Relaxed structures: Fm-3m Li2Se(110) on I23 Bi12GeO20(110)

6 cells of Li2Se(110) on 2 of Bi12GeO20(110), with [1-1-1] along [001]; the film is strained by −1.9% and −1.9% in the plane and +0.8% along its normal. The learned potential PET-MAD placed the film on the substrate, for up to three pairs of terminations. DFT then relaxed up to 6 Å on each side of the interface, with the rest of the substrate held and the rest of the film rigid, and the same atoms of each slab alone.

The interface (72 Bi, 6 Ge, 108 Li, 120 O and 54 Se atoms), relaxed in r2SCAN+rVV10:
360
Lattice="5.8386 8.257 0 -11.6771 8.257 0 0 0 53.76" pbc="T T F"
Bi -4.772 3.894 7.125
Bi -7.691 12.151 7.125
O -4.179 6.088 7.428
O -7.098 14.345 7.428
O -6.547 4.739 7.73
O 2.211 4.739 7.73
O -1.004 3.807 7.822
O -3.924 12.064 7.822
O -6.65 8.01 7.962
O 2.108 8.01 7.962
Bi -2.138 5.677 8.265
Bi -8.716 8.464 8.32
Bi 0.042 8.464 8.32
Bi -5.057 13.934 8.265
O -8.189 10.465 8.475
O 0.569 10.465 8.475
O -3.513 4.147 8.909
O -6.432 12.404 8.909
Bi -5.798 6.446 8.952
Bi 2.959 6.446 8.952
Bi 0.623 3.513 9.067
O -10.964 9.146 9.084
O -2.206 9.146 9.084
Bi -2.296 11.77 9.067
Bi -2.677 2.1 9.427
Bi -5.596 10.357 9.427
O 0.503 5.673 9.594
O -2.417 13.93 9.594
O -2.38 6.574 10.351
O -8.313 8.289 10.422
O 0.444 8.289 10.422
O -5.299 14.831 10.351
O -1.134 3.202 10.519
Ge -11.633 8.309 10.451
O -4.635 8.327 10.486
Ge -2.875 8.309 10.451
O 4.123 8.327 10.486
O -4.053 11.459 10.519
O -6.586 10.636 11.296
O 2.172 10.636 11.296
Bi -8.677 6.318 11.517
Bi 0.081 6.318 11.517
Bi -8.703 10.12 11.602
Bi 0.055 10.12 11.602
Bi -3.873 4.929 11.838
Bi -6.792 13.186 11.838
O -11.044 9.001 11.961
O -2.286 9.001 11.961
O -6.584 6.314 12.123
O 2.174 6.314 12.123
O 0.747 4.045 12.349
O -2.173 12.302 12.349
Bi -0.931 2.827 12.647
Bi -3.85 11.084 12.647
Bi -5.719 8.068 12.862
Bi 3.039 8.068 12.862
O -2.151 4.652 13.005
O -5.07 12.909 13.005
O -5.07 3.736 13.231
O -8.164 8.835 13.178
O 0.594 8.834 13.178
O -7.99 11.992 13.231
O -4.062 6.641 13.269
O 4.696 6.641 13.269
Bi -2.164 7.536 14.006
Bi -5.083 15.793 14.006
Bi 1.988 4.601 14.083
Bi -0.931 12.858 14.083
O 1.776 2.512 14.821
O -1.143 10.769 14.821
O -0.627 0.593 14.859
O -6.465 7.633 14.912
O 2.293 7.633 14.912
O -3.546 8.85 14.859
O -0.735 3.651 15.085
O -3.655 11.908 15.085
Bi -8.002 9.683 15.228
Bi 0.756 9.683 15.228
Bi -2.863 4.193 15.443
Bi -5.782 12.45 15.443
O -2.325 6.185 15.766
O -5.245 14.442 15.766
O -9.384 8.287 15.939
O -0.627 8.287 15.939
O -5.248 4.964 16.174
O 3.51 4.964 16.174
Bi 0.119 2.151 16.261
Bi -2.8 10.408 16.261
Bi -5.083 7.552 16.476
Bi 3.675 7.552 16.476
Bi -8.639 6.295 16.587
Bi 0.119 6.295 16.587
O -5.245 9.751 16.766
O 3.513 9.751 16.766
Ge -5.839 4.128 17.62
O -2.41 4.128 17.62
O 1.147 4.128 17.62
Ge 2.919 4.129 17.62
O -6.981 7.361 17.62
O 1.776 7.361 17.62
O -8.167 10.715 17.62
O 0.591 10.715 17.62
O -5.329 12.385 17.62
O -1.772 12.385 17.62
O -0.735 6.563 18.474
O -3.655 14.82 18.474
Bi -2.863 2.211 18.653
Bi -5.782 10.468 18.653
Bi -2.863 5.982 18.765
Bi -5.782 14.239 18.765
Bi -9.689 9.086 18.98
Bi -0.931 9.086 18.98
O -5.248 4.964 19.067
O 3.51 4.964 19.067
O -0.735 2.172 19.301
O -3.655 10.429 19.301
O -5.07 8.126 19.475
O 3.687 8.126 19.475
Bi -6.77 6.955 19.798
Bi 1.988 6.955 19.798
Bi 0.119 3.94 20.013
Bi -2.8 12.197 20.013
O -7.99 8.781 20.155
O 0.768 8.781 20.155
O -2.325 4.706 20.329
O -5.245 12.963 20.329
O 1.776 2.512 20.42
O -10.909 7.864 20.382
O -2.151 7.864 20.382
O -1.143 10.769 20.42
Bi -3.85 8.729 21.234
Bi 4.907 8.729 21.234
Bi -8.002 11.665 21.157
Bi 0.756 11.665 21.157
O -6.465 4.722 22.01
O 2.293 4.722 22.01
O -4.062 6.641 21.971
O 4.696 6.641 21.971
O -0.627 3.505 22.063
O -3.546 11.762 22.063
O -6.574 7.78 22.236
O 2.184 7.78 22.236
Bi -2.164 5.554 22.378
Bi -5.083 13.811 22.378
Bi -8.701 8.321 22.594
Bi 0.056 8.321 22.594
O -8.11 10.289 22.9
O 0.588 10.325 22.888
O -3.574 4.168 23.087
O -6.453 12.435 23.119
O 0.586 0.881 23.293
O -2.387 9.05 23.268
Bi 3.024 6.248 23.402
Bi -5.708 6.262 23.382
Bi 0.72 3.481 23.65
Bi -2.142 11.655 23.609
Bi -5.745 10.437 23.716
Bi -2.87 2.217 23.77
O 0.571 5.683 23.86
O -2.33 13.821 23.978
O -2.435 6.515 24.684
Ge -2.92 8.202 24.721
O 0.458 8.332 24.743
O -5.13 14.941 24.715
O -1.186 3.297 24.785
O -8.255 8.202 24.812
O 4.136 8.236 24.803
Ge -11.593 8.34 24.783
O -4.7 8.317 24.785
O -4.003 11.447 24.864
O -6.607 10.638 25.565
O 2.232 10.52 25.725
Bi -8.869 6.377 25.768
Bi 0.09 6.378 25.809
Bi -8.75 10.122 25.965
O 2.282 6.345 26.133
O -2.176 9.015 26.104
O 0.595 0.964 26.194
Bi 0.186 9.854 26.245
Bi -3.862 5.089 26.328
Bi -6.567 13.154 26.313
O 0.72 4.177 26.617
O -6.701 6.425 26.658
O -2.133 12.342 26.807
Bi -0.947 2.945 26.949
Bi 3.245 8.074 26.866
Bi -3.626 10.924 26.917
Bi -5.676 8.233 27.005
O -8.211 12.076 27.218
O -3.93 6.958 27.274
O -2.146 4.709 27.441
O 0.871 8.281 27.417
O 4.656 6.59 27.597
Li -2.349 7.839 27.649
O -7.938 9.276 27.673
O -5.286 12.166 27.697
O -4.997 4.221 28.086
Bi 2.068 4.974 28.269
Li -7.12 10.969 28.34
Bi -6.891 5.154 28.45
Li -3.152 4.43 29.106
Li 0.773 8.359 29.299
Li -8.595 8.663 29.278
Li -6.207 14.909 29.286
Se -1.56 9.35 29.519
Li 0.337 11.127 29.469
Li -5.041 12.473 29.554
Se 0.655 3.049 29.725
Se -5.811 7.68 29.844
Se 2.495 10.159 29.759
Se -3.677 14.56 29.775
Li -1.098 1.448 30.096
Se -7.432 12.848 30.153
Li -3.806 8.994 30.283
Li 2.341 3.791 31.415
Li -7.596 6.871 31.355
Li -0.296 4.708 31.523
Li -1.155 7.563 31.56
Se -2.596 5.479 31.709
Li -4.896 6.182 31.71
Se 1.256 6.713 31.707
Se -0.617 12.491 31.749
Li -3.161 12.97 31.746
Li -3.927 3.35 31.8
Li 2.654 8.814 31.817
Li -1.946 10.391 31.769
Se -4.472 10.904 31.814
Li 3.705 6.168 31.912
Li -10.089 7.471 31.873
Se 5.113 8.158 31.923
Li 0.799 1.808 32.009
Li -6.046 8.999 31.957
Se -8.467 9.511 31.987
Li -6.848 11.515 32.051
Se 0.33 3.382 33.904
Li -2.119 4.12 33.869
Li 1.707 5.489 33.932
Li -3.027 6.795 33.866
Se -5.513 7.505 33.935
Li 0.786 8.141 33.874
Se -1.601 8.902 33.898
Li -0.148 10.987 33.922
Se -3.543 14.362 33.932
Li -1.187 1.314 33.979
Li -6.925 5.405 33.965
Li -7.963 8.194 34.05
Li -4.004 9.572 33.952
Se 2.249 10.256 33.966
Li -4.99 12.292 33.969
Se -7.488 12.983 34.015
Li -6.02 15.06 33.995
Li -8.935 10.902 34.066
Li 0.808 2.005 36.087
Li -4.05 3.36 36.087
Li -0.157 4.736 36.087
Se -2.594 5.435 36.087
Li -5.031 6.133 36.087
Li 3.735 6.112 36.087
Se 1.298 6.812 36.087
Li -9.888 7.488 36.087
Li -1.138 7.51 36.087
Se 5.191 8.188 36.087
Li -5.996 8.865 36.087
Li 2.754 8.886 36.087
Se -8.433 9.564 36.087
Li -2.103 10.241 36.087
Se -4.54 10.94 36.087
Li -6.977 11.638 36.087
Se -0.648 12.316 36.087
Li -3.084 13.014 36.087
Li -1.13 1.296 38.21
Se 0.325 3.371 38.209
Li -2.111 4.069 38.21
Li -6.969 5.424 38.21
Li 1.781 5.445 38.21
Li -3.076 6.8 38.21
Se -5.514 7.5 38.209
Li -7.95 8.198 38.21
Li 0.816 8.177 38.21
Se -1.621 8.876 38.209
Li -4.058 9.574 38.21
Se 2.271 10.252 38.209
Li -8.915 10.929 38.21
Li -0.165 10.95 38.21
Li -5.023 12.305 38.21
Se -7.46 13.004 38.209
Se -3.567 14.38 38.209
Li -6.004 15.078 38.21
Li 0.808 2.005 40.333
Li -4.05 3.36 40.333
Li -0.157 4.736 40.333
Se -2.594 5.435 40.332
Li -5.031 6.133 40.333
Li 3.735 6.112 40.333
Se 1.298 6.812 40.332
Li -9.888 7.488 40.333
Li -1.138 7.51 40.333
Se 5.191 8.188 40.332
Li -5.996 8.865 40.333
Li 2.754 8.886 40.333
Se -8.433 9.564 40.332
Li -2.103 10.241 40.333
Se -4.54 10.94 40.332
Li -6.977 11.638 40.333
Se -0.648 12.316 40.332
Li -3.084 13.014 40.333
Li -1.132 1.298 42.443
Se 0.325 3.369 42.426
Li -2.109 4.066 42.444
Li -6.971 5.427 42.443
Li 1.784 5.442 42.444
Li -3.078 6.803 42.443
Se -5.513 7.497 42.426
Li -7.947 8.194 42.444
Li 0.814 8.179 42.443
Se -1.621 8.873 42.426
Li -4.055 9.57 42.444
Se 2.272 10.25 42.426
Li -8.917 10.931 42.443
Li -0.162 10.947 42.444
Li -5.025 12.308 42.443
Se -7.459 13.002 42.426
Se -3.567 14.378 42.426
Li -6.001 15.075 42.444
Li 0.801 2.02 44.556
Li -4.039 3.327 44.561
Li -0.146 4.704 44.561
Se -2.594 5.431 44.59
Li -5.037 6.148 44.556
Li 3.746 6.08 44.561
Se 1.299 6.807 44.59
Li -9.877 7.456 44.561
Li -1.145 7.524 44.556
Se 5.191 8.183 44.59
Li -5.985 8.832 44.561
Li 2.748 8.9 44.556
Se -8.432 9.56 44.59
Li -2.092 10.208 44.561
Se -4.54 10.936 44.59
Li -6.983 11.653 44.556
Se -0.647 12.312 44.59
Li -3.091 13.029 44.556
Li -1.178 1.432 46.563
Li -2.06 3.921 46.562
Li 1.832 5.297 46.562
Li -7.017 5.561 46.563
Li -3.125 6.937 46.563
Li -7.899 8.049 46.562
Li 0.768 8.313 46.563
Li -4.006 9.425 46.562
Li -0.114 10.801 46.562
Li -8.963 11.065 46.563
Li -5.071 12.441 46.563
Li -5.952 14.93 46.562
Se 0.324 3.363 46.675
Se -5.514 7.492 46.675
Se -1.622 8.868 46.675
Se 2.271 10.244 46.675
Se -7.46 12.997 46.675
Se -3.568 14.373 46.675

The strained slab of Fm-3m Li2Se(110) alone (108 Li and 54 Se atoms), relaxed in r2SCAN+rVV10:
162
Lattice="5.8386 8.257 0 -11.6771 8.257 0 0 0 30.24" pbc="T T F"
Se 0.321 3.37 6.655
Se -5.516 7.498 6.658
Se -1.625 8.879 6.657
Se 2.267 10.252 6.659
Se -7.467 13.006 6.657
Se -3.573 14.383 6.657
Li -1.182 1.434 6.77
Li -2.066 3.93 6.774
Li 1.825 5.306 6.777
Li -7.024 5.563 6.767
Li -3.127 6.942 6.77
Li -7.903 8.061 6.775
Li 0.761 8.315 6.766
Li -4.013 9.435 6.775
Li -0.12 10.812 6.78
Li -8.968 11.069 6.77
Li -5.078 12.447 6.765
Li -5.96 14.941 6.776
Se -2.6 5.435 8.742
Se 1.29 6.811 8.742
Se 5.184 8.189 8.744
Se -8.441 9.566 8.741
Se -4.548 10.942 8.74
Se -0.657 12.317 8.742
Li 0.794 2.028 8.772
Li -4.047 3.345 8.77
Li -0.154 4.713 8.77
Li 3.735 6.097 8.77
Li -5.044 6.152 8.769
Li -9.887 7.473 8.768
Li -1.154 7.534 8.771
Li -5.995 8.848 8.77
Li 2.74 8.906 8.769
Li -2.104 10.226 8.771
Li -6.99 11.66 8.768
Li -3.1 13.037 8.769
Li -1.136 1.303 10.887
Se 0.319 3.37 10.904
Li -2.12 4.071 10.889
Li -6.981 5.433 10.885
Li 1.774 5.443 10.889
Li -3.083 6.804 10.887
Se -5.522 7.501 10.903
Li -7.957 8.2 10.89
Li 0.808 8.183 10.889
Se -1.628 8.877 10.904
Li -4.068 9.575 10.89
Se 2.265 10.253 10.902
Li -8.924 10.932 10.89
Li -0.171 10.949 10.891
Li -5.032 12.311 10.888
Se -7.467 13.005 10.902
Se -3.575 14.381 10.903
Li -6.011 15.077 10.89
Li 0.8 2.006 12.997
Li -4.058 3.361 12.997
Li -0.165 4.737 12.997
Se -2.603 5.436 12.997
Li -5.039 6.134 12.997
Li 3.727 6.113 12.997
Se 1.29 6.812 12.997
Li -9.896 7.489 12.997
Li -1.147 7.51 12.997
Se 5.182 8.189 12.997
Li -6.004 8.865 12.997
Li 2.746 8.887 12.997
Se -8.441 9.565 12.997
Li -2.112 10.242 12.997
Se -4.549 10.941 12.997
Li -6.985 11.639 12.997
Se -0.656 12.317 12.997
Li -3.093 13.015 12.997
Li -1.138 1.296 15.12
Se 0.317 3.372 15.119
Li -2.12 4.07 15.12
Li -6.977 5.425 15.12
Li 1.773 5.446 15.12
Li -3.085 6.801 15.12
Se -5.522 7.5 15.119
Li -7.958 8.198 15.12
Li 0.808 8.177 15.12
Se -1.629 8.877 15.119
Li -4.066 9.575 15.12
Se 2.263 10.253 15.119
Li -8.923 10.93 15.12
Li -0.173 10.951 15.12
Li -5.031 12.306 15.12
Se -7.468 13.005 15.119
Se -3.576 14.381 15.119
Li -6.012 15.079 15.12
Li 0.8 2.006 17.243
Li -4.058 3.361 17.243
Li -0.165 4.737 17.243
Se -2.603 5.436 17.242
Li -5.039 6.134 17.243
Li 3.727 6.113 17.243
Se 1.29 6.812 17.242
Li -9.896 7.489 17.243
Li -1.147 7.51 17.243
Se 5.182 8.189 17.242
Li -6.004 8.865 17.243
Li 2.746 8.887 17.243
Se -8.441 9.565 17.242
Li -2.112 10.242 17.243
Se -4.549 10.941 17.242
Li -6.985 11.639 17.243
Se -0.656 12.317 17.242
Li -3.093 13.015 17.243
Se 0.317 3.37 19.337
Se -5.521 7.498 19.337
Se -1.629 8.874 19.337
Se 2.263 10.25 19.337
Se -7.468 13.003 19.337
Se -3.575 14.379 19.337
Li -1.14 1.299 19.353
Li -2.117 4.067 19.354
Li -6.979 5.428 19.353
Li 1.776 5.443 19.354
Li -3.087 6.804 19.353
Li -7.955 8.195 19.354
Li 0.806 8.18 19.353
Li -4.063 9.571 19.354
Li -8.925 10.932 19.353
Li -0.171 10.947 19.354
Li -5.033 12.308 19.353
Li -6.009 15.076 19.354
Li 0.793 2.02 21.466
Li -4.047 3.328 21.471
Li -0.155 4.704 21.471
Se -2.602 5.432 21.5
Li -5.045 6.149 21.466
Li 3.738 6.08 21.471
Se 1.29 6.808 21.5
Li -9.886 7.457 21.471
Li -1.153 7.525 21.466
Se 5.183 8.184 21.5
Li -5.993 8.833 21.471
Li 2.739 8.901 21.466
Se -8.441 9.56 21.5
Li -2.101 10.209 21.471
Se -4.548 10.937 21.5
Li -6.992 11.654 21.466
Se -0.656 12.313 21.5
Li -3.099 13.03 21.466
Li -1.187 1.433 23.473
Li -2.068 3.921 23.472
Li 1.824 5.298 23.472
Li -7.025 5.561 23.473
Li -3.133 6.938 23.473
Li -7.907 8.05 23.472
Li 0.76 8.314 23.473
Li -4.015 9.426 23.472
Li -0.122 10.802 23.472
Li -8.971 11.066 23.473
Li -5.079 12.442 23.473
Li -5.961 14.931 23.472
Se 0.316 3.364 23.585
Se -5.522 7.493 23.585
Se -1.63 8.869 23.585
Se 2.262 10.245 23.585
Se -7.469 12.997 23.585
Se -3.576 14.374 23.585
